Relaxed structures from a DFT study of the Ir vacancy at the top of the slip by 1/6[11-2] on (111) in Ir (Fm-3m)

They can include metastable forms and reference structures, such as a clean host or a free molecule. Learned potentials proposed many of the starting structures, and made any amorphous part.

A guest at one site (Ir119), relaxed in r2SCAN with the slip held:
119
Lattice="8.1569 -4.7094 0 0 9.4187 0 -0.571 1.2401 22.2693" pbc="T T T"
Ir 5.438 -1.571 1.08
Ir 1.36 0.786 1.076
Ir 4.078 0.786 1.077
Ir 6.797 0.785 1.082
Ir -0.002 3.14 1.079
Ir 2.719 3.139 1.079
Ir 5.439 3.14 1.079
Ir 1.359 5.495 1.079
Ir 4.079 5.494 1.08
Ir 6.798 5.494 1.081
Ir 0 7.849 1.08
Ir 2.719 7.847 1.081
Ir 4.078 -0.786 3.299
Ir 6.791 -0.782 3.316
Ir 0.001 1.571 3.297
Ir 2.72 1.57 3.307
Ir 5.437 1.572 3.299
Ir 1.359 3.925 3.299
Ir 4.079 3.924 3.299
Ir 6.803 3.927 3.315
Ir -0.001 6.279 3.301
Ir 2.719 6.273 3.316
Ir 5.438 6.278 3.3
Ir 1.36 8.634 3.298
Ir 6.799 -2.361 5.528
Ir 2.719 0.001 5.524
Ir 5.437 0.004 5.53
Ir 1.36 2.355 5.525
Ir 4.079 2.354 5.527
Ir 6.793 2.351 5.532
Ir 0.005 4.711 5.527
Ir 2.721 4.705 5.531
Ir 5.434 4.708 5.532
Ir 1.356 7.069 5.528
Ir 4.082 7.068 5.527
Ir -0.001 9.418 5.523
Ir 5.442 -1.567 7.742
Ir 1.376 0.795 7.741
Ir 1.365 5.498 7.743
Ir 6.807 5.489 7.75
Ir 4.052 0.799 7.777
Ir 6.792 0.782 7.75
Ir 0.02 3.133 7.753
Ir 2.717 3.11 7.779
Ir 5.414 3.126 7.766
Ir 4.075 5.491 7.75
Ir 0.001 7.859 7.751
Ir 2.722 7.868 7.753
Ir 4.069 -0.787 9.924
Ir 6.798 -0.787 9.938
Ir 0.057 1.573 9.932
Ir 1.353 3.916 9.926
Ir 0.002 6.286 9.942
Ir 2.717 6.28 9.937
Ir 5.447 6.28 9.942
Ir 1.393 8.683 9.935
Ir 5.388 1.56 9.954
Ir 4.044 3.885 9.954
Ir 6.798 3.925 9.951
Ir 7.59 -1.9 12.244
Ir 0.807 0.467 12.225
Ir 3.507 0.465 12.22
Ir 2.157 2.807 12.222
Ir 4.849 2.799 12.24
Ir 2.149 7.523 12.246
Ir 4.866 -1.9 12.252
Ir 6.221 0.455 12.253
Ir 7.58 2.813 12.259
Ir 0.788 5.162 12.253
Ir 3.506 5.162 12.251
Ir 6.226 5.158 12.261
Ir 3.507 -1.107 14.447
Ir 2.148 1.24 14.433
Ir 7.587 -3.468 14.453
Ir 6.227 -1.117 14.455
Ir 4.865 1.241 14.456
Ir 7.582 1.239 14.458
Ir 0.795 3.591 14.45
Ir 3.505 3.591 14.456
Ir 6.228 3.595 14.458
Ir 4.865 5.947 14.458
Ir 2.147 5.951 14.455
Ir 0.79 8.307 14.453
Ir 6.226 -2.685 16.676
Ir 2.146 -0.328 16.675
Ir 4.867 -0.33 16.676
Ir 7.591 -0.335 16.665
Ir 0.79 2.023 16.676
Ir 3.506 2.024 16.675
Ir 6.224 2.024 16.676
Ir 2.149 4.379 16.678
Ir 4.867 4.38 16.674
Ir 7.587 4.38 16.678
Ir 0.788 6.734 16.675
Ir 3.505 6.742 16.665
Ir 4.867 -1.9 18.899
Ir 7.586 -1.899 18.898
Ir 0.789 0.455 18.901
Ir 3.508 0.455 18.901
Ir 6.226 0.455 18.904
Ir 2.149 2.81 18.903
Ir 4.867 2.81 18.897
Ir 7.585 2.809 18.9
Ir 0.788 5.165 18.898
Ir 3.507 5.165 18.9
Ir 6.225 5.165 18.904
Ir 2.148 7.521 18.902
Ir 7.586 -3.469 21.125
Ir 3.509 -1.115 21.125
Ir 6.227 -1.116 21.124
Ir 2.149 1.24 21.123
Ir 4.866 1.24 21.128
Ir 7.586 1.241 21.125
Ir 0.789 3.596 21.121
Ir 3.507 3.594 21.123
Ir 6.225 3.594 21.125
Ir 2.147 5.95 21.124
Ir 4.866 5.95 21.125
Ir 0.789 8.304 21.125

A guest at one site (Ir119), relaxed in r2SCAN with the slip held:
119
Lattice="8.1569 -4.7094 0 0 9.4187 0 -0.571 1.2401 22.2693" pbc="T T T"
Ir 5.431 -1.567 1.094
Ir 1.359 0.785 1.085
Ir 4.08 0.787 1.078
Ir 6.798 0.785 1.082
Ir -0.001 3.14 1.078
Ir 2.72 3.14 1.079
Ir 5.444 3.143 1.095
Ir 1.359 5.488 1.094
Ir 4.078 5.494 1.081
Ir 6.796 5.495 1.078
Ir 0 7.848 1.078
Ir 2.719 7.847 1.079
Ir 4.074 -0.782 3.309
Ir 6.803 -0.787 3.305
Ir 0.003 1.568 3.302
Ir 2.715 1.567 3.303
Ir 5.434 1.566 3.305
Ir 1.36 3.92 3.309
Ir 4.072 3.923 3.307
Ir 6.802 3.927 3.308
Ir -0.002 6.285 3.305
Ir 2.72 6.285 3.305
Ir 5.442 6.275 3.304
Ir 1.36 8.638 3.301
Ir 6.812 -2.363 5.537
Ir 2.7 0.011 5.547
Ir 5.436 -0.006 5.528
Ir 1.36 2.335 5.547
Ir 4.065 2.347 5.539
Ir 6.794 2.358 5.529
Ir 0.006 4.713 5.526
Ir 2.713 4.711 5.528
Ir 5.438 4.704 5.529
Ir 1.359 7.08 5.537
Ir 4.084 7.068 5.526
Ir 0.017 9.428 5.546
Ir 5.438 -1.572 7.74
Ir 4.026 0.785 7.738
Ir 6.795 0.784 7.736
Ir 0.029 3.096 7.734
Ir 2.692 3.093 7.738
Ir 5.439 3.14 7.739
Ir 1.358 5.495 7.739
Ir 4.077 5.493 7.736
Ir 6.848 5.496 7.738
Ir 0.028 7.892 7.739
Ir 2.695 7.896 7.735
Ir 4.064 -0.777 9.919
Ir 6.791 -0.79 9.929
Ir 2.677 1.546 9.892
Ir 0.037 1.559 9.896
Ir 5.435 1.579 9.938
Ir 1.36 3.908 9.919
Ir 4.086 3.919 9.94
Ir 6.815 3.934 9.919
Ir 0.001 6.276 9.936
Ir 2.711 6.275 9.929
Ir 5.437 6.282 9.934
Ir 1.37 8.673 9.894
Ir 7.587 -1.912 12.238
Ir 0.796 0.46 12.24
Ir 2.137 7.526 12.236
Ir 4.865 -1.898 12.251
Ir 3.511 0.455 12.254
Ir 6.225 0.458 12.256
Ir 2.15 2.812 12.254
Ir 4.864 2.808 12.26
Ir 7.586 2.811 12.253
Ir 0.789 5.163 12.252
Ir 3.509 5.161 12.257
Ir 6.227 5.164 12.252
Ir 7.585 -3.47 14.459
Ir 3.505 -1.114 14.454
Ir 6.229 -1.116 14.453
Ir 2.148 1.24 14.459
Ir 4.867 1.24 14.463
Ir 7.585 1.24 14.459
Ir 0.788 3.592 14.453
Ir 3.508 3.596 14.463
Ir 6.228 3.596 14.463
Ir 4.867 5.949 14.459
Ir 2.149 5.953 14.453
Ir 0.787 8.303 14.458
Ir 6.227 -2.684 16.676
Ir 2.149 -0.329 16.679
Ir 4.866 -0.331 16.681
Ir 7.588 -0.331 16.674
Ir 0.789 2.024 16.681
Ir 3.508 2.025 16.678
Ir 6.227 2.024 16.681
Ir 2.146 4.379 16.677
Ir 4.866 4.381 16.683
Ir 7.585 4.379 16.679
Ir 0.788 6.736 16.68
Ir 3.507 6.736 16.675
Ir 4.867 -1.9 18.905
Ir 7.587 -1.899 18.901
Ir 0.788 0.456 18.903
Ir 3.508 0.455 18.907
Ir 6.226 0.455 18.906
Ir 2.147 2.81 18.902
Ir 4.867 2.81 18.906
Ir 7.586 2.809 18.906
Ir 0.788 5.165 18.904
Ir 3.507 5.164 18.906
Ir 6.226 5.165 18.906
Ir 2.149 7.519 18.906
Ir 7.587 -3.469 21.127
Ir 3.507 -1.115 21.13
Ir 6.226 -1.114 21.127
Ir 2.148 1.241 21.127
Ir 4.867 1.24 21.131
Ir 7.586 1.24 21.129
Ir 0.788 3.594 21.128
Ir 3.508 3.595 21.129
Ir 6.226 3.596 21.129
Ir 2.148 5.949 21.129
Ir 4.867 5.949 21.129
Ir 0.788 8.303 21.127

A guest at one site (Ir119), relaxed in r2SCAN with the slip held:
119
Lattice="8.1569 -4.7094 0 0 9.4187 0 -0.571 1.2401 22.2693" pbc="T T T"
Ir 5.442 -1.574 1.084
Ir 1.36 0.788 1.08
Ir 4.074 0.787 1.087
Ir 6.804 0.783 1.084
Ir 0.002 3.139 1.081
Ir 2.717 3.138 1.082
Ir 5.433 3.135 1.083
Ir 1.36 5.489 1.087
Ir 4.072 5.493 1.084
Ir 6.802 5.497 1.089
Ir -0.002 7.855 1.085
Ir 2.721 7.855 1.084
Ir 4.082 -0.781 3.305
Ir 6.813 -0.794 3.315
Ir 0.02 1.581 3.325
Ir 2.7 1.58 3.322
Ir 5.436 1.564 3.305
Ir 1.36 3.905 3.322
Ir 4.063 3.915 3.316
Ir 6.793 3.929 3.303
Ir 0.005 6.281 3.305
Ir 2.713 6.28 3.304
Ir 5.44 6.273 3.303
Ir 1.359 8.65 3.316
Ir 6.845 -2.355 5.516
Ir 2.696 0.04 5.516
Ir 5.44 0 5.519
Ir 4.029 2.354 5.516
Ir 6.797 2.356 5.518
Ir 0.023 4.668 5.515
Ir 2.693 4.666 5.515
Ir 5.436 4.708 5.517
Ir 1.36 7.065 5.518
Ir 4.081 7.064 5.518
Ir 0.025 9.462 5.516
Ir 5.442 -1.563 7.727
Ir 1.357 0.811 7.702
Ir 4.063 0.791 7.714
Ir 6.794 0.78 7.725
Ir 0.021 3.124 7.703
Ir 2.702 3.13 7.704
Ir 5.434 3.146 7.725
Ir 1.358 5.479 7.713
Ir 4.081 5.488 7.726
Ir 6.812 5.502 7.715
Ir 0.007 7.849 7.727
Ir 2.713 7.848 7.725
Ir 4.076 -0.784 9.931
Ir 6.813 -0.783 9.925
Ir -0.004 1.568 9.935
Ir 2.717 1.57 9.935
Ir 5.435 1.574 9.928
Ir 1.357 3.92 9.935
Ir 4.062 3.916 9.923
Ir 6.798 3.925 9.931
Ir 0 6.276 9.931
Ir 2.722 6.274 9.928
Ir 5.439 6.279 9.932
Ir 1.369 8.648 9.924
Ir 6.227 0.448 12.242
Ir 2.142 7.524 12.242
Ir 4.868 -1.901 12.257
Ir 7.585 -1.899 12.26
Ir 0.789 0.454 12.259
Ir 3.508 0.456 12.259
Ir 2.146 2.81 12.256
Ir 4.87 2.811 12.253
Ir 7.584 2.811 12.258
Ir 0.79 5.165 12.258
Ir 3.509 5.165 12.253
Ir 6.228 5.166 12.255
Ir 7.585 -3.47 14.463
Ir 3.507 -1.116 14.46
Ir 6.226 -1.115 14.463
Ir 2.15 1.24 14.465
Ir 4.867 1.242 14.464
Ir 7.585 1.239 14.459
Ir 0.789 3.596 14.467
Ir 3.509 3.595 14.461
Ir 6.226 3.595 14.463
Ir 2.149 5.949 14.461
Ir 4.865 5.949 14.465
Ir 0.789 8.305 14.465
Ir 6.227 -2.683 16.684
Ir 2.149 -0.33 16.684
Ir 4.866 -0.33 16.683
Ir 7.587 -0.33 16.68
Ir 0.788 2.024 16.682
Ir 3.507 2.026 16.685
Ir 6.227 2.025 16.685
Ir 2.148 4.379 16.682
Ir 4.867 4.379 16.685
Ir 7.586 4.379 16.685
Ir 0.788 6.734 16.683
Ir 3.507 6.735 16.685
Ir 4.867 -1.9 18.91
Ir 7.585 -1.899 18.908
Ir 0.789 0.455 18.908
Ir 3.507 0.456 18.911
Ir 6.226 0.456 18.906
Ir 2.149 2.81 18.906
Ir 4.867 2.81 18.911
Ir 7.586 2.81 18.91
Ir 0.788 5.164 18.908
Ir 3.508 5.165 18.909
Ir 6.226 5.164 18.909
Ir 2.148 7.519 18.909
Ir 7.586 -3.471 21.127
Ir 3.507 -1.115 21.13
Ir 6.226 -1.114 21.127
Ir 2.148 1.239 21.127
Ir 4.861 1.243 21.142
Ir 7.585 1.24 21.126
Ir 0.788 3.595 21.133
Ir 3.508 3.596 21.127
Ir 6.226 3.595 21.131
Ir 2.149 5.95 21.128
Ir 4.873 5.953 21.143
Ir 0.789 8.298 21.142

A guest at one site (Ir119), relaxed in r2SCAN with the slip held:
119
Lattice="8.1569 -4.7094 0 0 9.4187 0 -0.571 1.2401 22.2693" pbc="T T T"
Ir 5.443 -1.565 1.083
Ir 1.379 0.795 1.105
Ir 4.059 0.797 1.104
Ir 6.795 0.778 1.084
Ir 0.016 3.131 1.095
Ir 2.72 3.117 1.106
Ir 5.422 3.131 1.096
Ir 1.366 5.497 1.083
Ir 4.072 5.496 1.083
Ir 6.798 5.488 1.084
Ir -0.005 7.853 1.083
Ir 2.719 7.866 1.096
Ir 6.797 -0.785 3.295
Ir 4.054 -0.743 3.295
Ir 0.047 1.57 3.295
Ir 5.391 1.57 3.295
Ir 1.383 3.883 3.295
Ir 4.054 3.882 3.295
Ir 6.798 3.925 3.295
Ir 0 6.279 3.296
Ir 2.718 6.279 3.295
Ir 5.439 6.279 3.295
Ir 1.384 8.676 3.296
Ir 6.801 -2.349 5.509
Ir 2.719 0.019 5.489
Ir 5.422 0.009 5.498
Ir 1.377 2.345 5.489
Ir 4.058 2.343 5.487
Ir 6.796 2.36 5.508
Ir -0.004 4.705 5.508
Ir 2.72 4.692 5.496
Ir 5.442 4.706 5.509
Ir 1.365 7.064 5.509
Ir 4.073 7.062 5.508
Ir 0.016 9.427 5.497
Ir 5.432 -1.569 7.724
Ir 1.364 0.787 7.727
Ir 4.075 0.786 7.726
Ir 6.792 0.79 7.725
Ir 0.003 3.137 7.723
Ir 2.718 3.135 7.725
Ir 5.436 3.138 7.72
Ir 1.357 5.488 7.724
Ir 4.08 5.487 7.725
Ir 6.802 5.5 7.726
Ir 0.007 7.85 7.725
Ir 2.718 7.854 7.723
Ir 4.082 -0.785 9.936
Ir 6.802 -0.789 9.92
Ir 0 1.569 9.936
Ir 2.719 1.571 9.93
Ir 5.436 1.569 9.935
Ir 1.361 3.927 9.935
Ir 4.077 3.922 9.935
Ir 6.792 3.923 9.919
Ir 0.001 6.278 9.934
Ir 2.718 6.286 9.92
Ir 5.437 6.28 9.934
Ir 1.359 8.634 9.936
Ir 4.866 -1.901 12.258
Ir 7.586 -1.9 12.256
Ir 0.789 0.455 12.26
Ir 3.508 0.455 12.26
Ir 6.227 0.456 12.26
Ir 2.149 2.81 12.262
Ir 4.869 2.81 12.257
Ir 7.585 2.81 12.255
Ir 0.787 5.165 12.258
Ir 3.509 5.166 12.256
Ir 6.225 5.163 12.259
Ir 2.147 7.52 12.26
Ir 7.585 -3.469 14.467
Ir 3.507 -1.115 14.468
Ir 6.227 -1.115 14.466
Ir 2.148 1.241 14.465
Ir 4.867 1.241 14.469
Ir 7.585 1.241 14.469
Ir 0.789 3.595 14.463
Ir 3.506 3.595 14.464
Ir 6.227 3.594 14.468
Ir 2.148 5.949 14.466
Ir 4.868 5.95 14.47
Ir 0.788 8.303 14.467
Ir 6.227 -2.685 16.689
Ir 2.148 -0.33 16.686
Ir 4.867 -0.329 16.688
Ir 7.585 -0.33 16.685
Ir 0.789 2.025 16.686
Ir 3.507 2.025 16.684
Ir 6.226 2.026 16.689
Ir 2.148 4.379 16.686
Ir 4.867 4.38 16.687
Ir 7.586 4.38 16.687
Ir 0.789 6.735 16.688
Ir 3.508 6.733 16.687
Ir 4.867 -1.9 18.91
Ir 7.585 -1.898 18.907
Ir 0.788 0.454 18.908
Ir 3.507 0.454 18.907
Ir 6.221 0.459 18.923
Ir 2.148 2.81 18.913
Ir 4.868 2.811 18.908
Ir 7.586 2.809 18.91
Ir 0.788 5.164 18.907
Ir 3.508 5.165 18.908
Ir 6.232 5.168 18.923
Ir 2.148 7.513 18.923
Ir 7.59 -3.467 21.136
Ir 3.509 -1.108 21.133
Ir 6.231 -1.12 21.133
Ir 2.148 1.244 21.131
Ir 4.863 1.243 21.136
Ir 7.592 1.239 21.134
Ir 0.791 3.594 21.132
Ir 3.505 3.593 21.131
Ir 6.222 3.59 21.133
Ir 2.148 5.944 21.136
Ir 4.861 5.948 21.134
Ir 0.786 8.311 21.134

A guest at one site (Ir119), relaxed in r2SCAN with the slip held:
119
Lattice="8.1569 -4.7094 0 0 9.4187 0 -0.571 1.2401 22.2693" pbc="T T T"
Ir 5.439 -1.57 1.076
Ir 4.03 0.785 1.074
Ir 6.797 0.784 1.075
Ir 0.024 3.098 1.076
Ir 2.694 3.096 1.075
Ir 5.438 3.14 1.076
Ir 1.36 5.494 1.075
Ir 4.078 5.494 1.075
Ir 6.845 5.494 1.076
Ir 0.025 7.893 1.075
Ir 2.695 7.89 1.077
Ir 4.062 -0.776 3.276
Ir 6.793 -0.789 3.286
Ir 0.019 1.558 3.268
Ir 2.701 1.559 3.267
Ir 5.436 1.576 3.287
Ir 1.359 3.907 3.275
Ir 4.082 3.92 3.287
Ir 6.813 3.933 3.275
Ir 0.006 6.278 3.286
Ir 2.714 6.276 3.286
Ir 5.44 6.286 3.286
Ir 1.359 8.656 3.265
Ir 6.801 -2.357 5.506
Ir 2.717 0.001 5.51
Ir 5.434 0.005 5.508
Ir 1.359 2.352 5.511
Ir 4.074 2.352 5.506
Ir 6.803 2.356 5.508
Ir -0.002 4.704 5.507
Ir 2.721 4.704 5.509
Ir 5.442 4.714 5.508
Ir 1.359 7.069 5.505
Ir 4.073 7.066 5.508
Ir 0.003 9.42 5.51
Ir 5.444 -1.572 7.717
Ir 1.359 0.785 7.724
Ir 4.08 0.784 7.732
Ir 6.797 0.785 7.729
Ir 0 3.14 7.729
Ir 2.72 3.142 7.732
Ir 5.431 3.135 7.716
Ir 1.36 5.502 7.717
Ir 4.078 5.494 7.728
Ir 6.796 5.493 7.73
Ir -0.002 7.848 7.73
Ir 2.719 7.849 7.731
Ir 4.078 -0.787 9.938
Ir 6.798 -0.785 9.932
Ir 0.002 1.57 9.936
Ir 2.718 1.569 9.934
Ir 5.438 1.571 9.934
Ir 1.357 3.925 9.934
Ir 4.079 3.925 9.936
Ir 6.798 3.925 9.934
Ir 0.001 6.279 9.935
Ir 2.72 6.279 9.933
Ir 5.439 6.279 9.933
Ir 1.359 8.635 9.934
Ir 4.867 -1.9 12.262
Ir 7.586 -1.901 12.258
Ir 0.788 0.456 12.26
Ir 3.507 0.456 12.266
Ir 6.228 0.457 12.262
Ir 2.15 2.81 12.261
Ir 4.865 2.809 12.263
Ir 7.586 2.81 12.263
Ir 0.788 5.164 12.262
Ir 3.506 5.164 12.263
Ir 6.226 5.165 12.261
Ir 2.149 7.52 12.263
Ir 7.585 -3.469 14.469
Ir 3.507 -1.115 14.472
Ir 6.225 -1.114 14.469
Ir 2.148 1.241 14.469
Ir 4.867 1.24 14.473
Ir 7.585 1.239 14.471
Ir 0.789 3.594 14.469
Ir 3.51 3.596 14.472
Ir 6.227 3.595 14.47
Ir 2.148 5.949 14.471
Ir 4.867 5.95 14.471
Ir 0.788 8.303 14.469
Ir 6.226 -2.684 16.685
Ir 2.147 -0.331 16.686
Ir 4.861 -0.326 16.701
Ir 7.585 -0.33 16.685
Ir 0.789 2.025 16.692
Ir 3.508 2.026 16.686
Ir 6.227 2.025 16.689
Ir 2.149 4.38 16.687
Ir 4.872 4.383 16.702
Ir 7.586 4.379 16.685
Ir 0.789 6.728 16.701
Ir 3.507 6.734 16.688
Ir 4.871 -1.905 18.914
Ir 7.588 -1.901 18.911
Ir 0.789 0.459 18.911
Ir 3.504 0.458 18.916
Ir 6.233 0.454 18.914
Ir 2.145 2.808 18.912
Ir 4.863 2.805 18.914
Ir 7.584 2.816 18.914
Ir 0.788 5.159 18.917
Ir 3.502 5.163 18.914
Ir 6.231 5.167 18.916
Ir 2.15 7.526 18.914
Ir 3.511 -1.111 21.133
Ir 6.243 -1.124 21.145
Ir 4.865 1.234 21.133
Ir 7.591 1.242 21.134
Ir 3.492 3.586 21.145
Ir 6.223 3.599 21.132
Ir 4.868 5.944 21.133
Ir 2.143 5.951 21.133
Ir 0.788 8.322 21.145
Ir 7.605 -3.459 21.154
Ir 2.129 1.253 21.153
Ir 0.789 3.572 21.155
